Relaxed structures: R-3m Sr2NI(0001) on P63/mmc MoTe2(0001)

6 cells of Sr2NI(0001) on 8 of MoTe2(0001), with [1-100] along [11-20]; the film is strained by +2.3% and +2.3% in the plane and −1.1% along its normal. The learned potential PET-MAD placed the film on the substrate, for up to three pairs of terminations. DFT then relaxed up to 6 Å on each side of the interface, with the rest of the substrate held and the rest of the film rigid, and the same atoms of each slab alone.

The interface (18 I, 32 Mo, 18 N, 36 Sr and 64 Te atoms), relaxed in r2SCAN+rVV10:
168
Lattice="7.0916 0 0 0 12.2831 0 0 0 64.8" pbc="T T F"
Te 1.768 1.024 6.858
Te 5.314 1.024 6.858
Te 3.541 4.094 6.858
Te 7.087 4.094 6.858
Te 1.768 7.165 6.858
Te 5.314 7.165 6.858
Te 3.541 10.236 6.858
Te 7.087 10.236 6.858
Mo 3.539 2.048 8.648
Mo 7.085 2.048 8.648
Mo 1.766 5.119 8.648
Mo 5.312 5.119 8.648
Mo 3.539 8.19 8.648
Mo 7.085 8.19 8.648
Mo 1.766 11.26 8.648
Mo 5.312 11.26 8.648
Te 1.767 1.024 10.442
Te 5.313 1.024 10.442
Te 3.54 4.094 10.442
Te 7.086 4.094 10.442
Te 1.767 7.165 10.442
Te 5.313 7.165 10.442
Te 3.54 10.236 10.442
Te 7.086 10.236 10.442
Te 0 2.047 13.919
Te 3.546 2.047 13.919
Te 1.773 5.118 13.919
Te 5.319 5.118 13.919
Te 0 8.189 13.919
Te 3.546 8.189 13.919
Te 1.773 11.259 13.919
Te 5.319 11.259 13.919
Mo 1.773 1.024 15.715
Mo 5.319 1.024 15.715
Mo 0 4.094 15.715
Mo 3.546 4.094 15.715
Mo 1.773 7.165 15.715
Mo 5.319 7.165 15.715
Mo 0 10.236 15.715
Mo 3.546 10.236 15.715
Te 0 2.047 17.51
Te 3.546 2.047 17.51
Te 1.773 5.118 17.51
Te 5.319 5.118 17.51
Te 0 8.189 17.51
Te 3.546 8.189 17.51
Te 1.773 11.259 17.51
Te 5.319 11.259 17.51
Te 1.773 1.024 21.039
Te 5.319 1.024 21.039
Te 0 4.094 21.039
Te 3.546 4.094 21.039
Te 1.773 7.165 21.039
Te 5.319 7.165 21.039
Te 0 10.236 21.039
Te 3.546 10.236 21.039
Mo 0 2.047 22.834
Mo 3.546 2.047 22.834
Mo 1.773 5.118 22.834
Mo 5.319 5.118 22.834
Mo 0 8.189 22.834
Mo 3.546 8.189 22.834
Mo 1.773 11.259 22.834
Mo 5.319 11.259 22.834
Te 1.773 1.024 24.63
Te 5.319 1.024 24.63
Te 0 4.094 24.63
Te 3.546 4.094 24.63
Te 1.773 7.165 24.63
Te 5.319 7.165 24.63
Te 0 10.236 24.63
Te 3.546 10.236 24.63
Te 0.001 2.028 28.118
Te 3.548 2.036 28.122
Te 1.774 5.109 28.101
Te 5.325 5.11 28.103
Te 0.001 8.194 28.107
Te 3.546 8.188 28.112
Te 1.776 11.253 28.127
Te 5.32 11.253 28.128
Mo 1.773 1.016 29.919
Mo 5.321 1.017 29.921
Mo 0.007 4.082 29.896
Mo 3.548 4.098 29.898
Mo 1.766 7.155 29.895
Mo 5.327 7.159 29.895
Mo 0.003 10.23 29.918
Mo 3.548 10.229 29.92
Te 0.002 2.047 31.712
Te 3.545 2.062 31.694
Te 1.77 5.112 31.691
Te 5.332 5.113 31.681
Te 0.001 8.176 31.701
Te 3.543 8.161 31.679
Te 1.776 11.252 31.717
Te 5.321 11.251 31.715
I 3.935 0.87 35.419
I 3.872 4.98 35.407
I 3.95 9.1 35.428
Sr 5.071 2.937 37.727
Sr 5.072 7.025 37.728
Sr 5.084 11.127 37.746
Sr 1.663 0.887 37.81
Sr 1.652 4.981 37.819
Sr 1.665 9.077 37.81
N 6.342 4.982 39.048
N 6.351 0.89 39.056
N 2.766 2.933 39.091
N 2.767 7.03 39.09
N 6.354 9.074 39.059
N 2.768 11.124 39.096
Sr 0.397 2.932 40.341
Sr 0.398 7.032 40.342
Sr 0.405 11.123 40.345
Sr 3.983 0.889 40.373
Sr 3.983 4.981 40.371
Sr 3.985 9.075 40.372
I 1.602 0.887 42.862
I 5.148 2.934 42.862
I 1.602 4.982 42.862
I 5.148 7.029 42.862
I 1.602 9.076 42.862
I 5.148 11.123 42.862
Sr 6.33 0.887 45.377
Sr 2.784 2.934 45.377
Sr 6.33 4.982 45.377
Sr 2.784 7.029 45.377
Sr 6.33 9.076 45.377
Sr 2.784 11.123 45.377
N 3.967 0.888 46.676
N 0.422 2.935 46.676
N 3.967 4.982 46.676
N 0.422 7.029 46.676
N 3.967 9.077 46.676
N 0.422 11.124 46.676
Sr 1.603 0.887 47.974
Sr 5.149 2.934 47.974
Sr 1.603 4.981 47.974
Sr 5.149 7.029 47.974
Sr 1.603 9.076 47.974
Sr 5.149 11.123 47.974
I 6.33 0.887 50.49
I 2.784 2.934 50.49
I 6.33 4.982 50.49
I 2.784 7.029 50.49
I 6.33 9.076 50.49
I 2.784 11.123 50.49
Sr 3.95 0.887 52.976
Sr 0.441 2.932 53.01
Sr 3.95 4.981 52.976
Sr 0.441 7.027 53.01
Sr 3.95 9.076 52.976
Sr 0.441 11.121 53.01
N 1.57 0.886 54.302
N 5.165 2.936 54.252
N 1.57 4.98 54.302
N 5.165 7.03 54.252
N 1.57 9.075 54.302
N 5.165 11.124 54.252
Sr 6.273 0.884 55.542
Sr 6.273 4.979 55.542
Sr 6.273 9.073 55.542
Sr 2.866 2.934 55.635
Sr 2.866 7.028 55.635
Sr 2.866 11.122 55.635
I 4.018 0.888 57.948
I 4.018 4.982 57.948
I 4.018 9.076 57.948

The strained slab of R-3m Sr2NI(0001) alone (18 I, 18 N and 36 Sr atoms), relaxed in r2SCAN+rVV10:
72
Lattice="7.0916 0 0 0 12.2831 0 0 0 35.84" pbc="T T F"
I 3.904 0.887 6.647
I 3.905 4.981 6.647
I 3.911 9.076 6.647
Sr 5.068 2.933 8.973
Sr 5.069 7.027 8.973
Sr 5.07 11.123 8.972
Sr 1.663 0.887 9.062
Sr 1.664 4.98 9.063
Sr 1.666 9.074 9.061
N 6.349 0.886 10.295
N 2.768 2.934 10.338
N 6.347 4.981 10.297
N 2.769 7.029 10.338
N 6.35 9.074 10.298
N 2.77 11.122 10.339
Sr 3.986 0.884 11.618
Sr 0.398 2.932 11.586
Sr 3.988 4.98 11.619
Sr 0.399 7.028 11.586
Sr 3.988 9.074 11.618
Sr 0.4 11.12 11.585
I 1.606 0.885 14.107
I 5.151 2.932 14.107
I 1.606 4.979 14.107
I 5.151 7.027 14.107
I 1.606 9.074 14.107
I 5.151 11.121 14.107
Sr 6.333 0.885 16.622
Sr 2.788 2.932 16.622
Sr 6.333 4.979 16.622
Sr 2.788 7.027 16.622
Sr 6.333 9.074 16.622
Sr 2.788 11.121 16.622
N 3.971 0.886 17.921
N 0.425 2.933 17.921
N 3.971 4.98 17.921
N 0.425 7.027 17.921
N 3.971 9.074 17.921
N 0.425 11.122 17.921
Sr 1.607 0.885 19.219
Sr 5.153 2.932 19.219
Sr 1.607 4.979 19.219
Sr 5.153 7.026 19.219
Sr 1.607 9.073 19.219
Sr 5.153 11.121 19.219
I 6.333 0.885 21.735
I 2.788 2.932 21.735
I 6.333 4.979 21.735
I 2.788 7.027 21.735
I 6.333 9.074 21.735
I 2.788 11.121 21.735
Sr 3.954 0.885 24.221
Sr 3.954 4.979 24.221
Sr 3.954 9.073 24.221
Sr 0.445 2.93 24.255
Sr 0.445 7.024 24.255
Sr 0.445 11.119 24.255
N 1.574 0.883 25.547
N 5.168 2.933 25.498
N 1.574 4.978 25.547
N 5.168 7.028 25.498
N 1.574 9.072 25.547
N 5.168 11.122 25.498
Sr 6.276 0.882 26.788
Sr 6.276 4.976 26.788
Sr 6.276 9.071 26.788
Sr 2.869 2.931 26.88
Sr 2.869 7.026 26.88
Sr 2.869 11.12 26.88
I 4.022 0.886 29.193
I 4.022 4.98 29.193
I 4.022 9.074 29.193
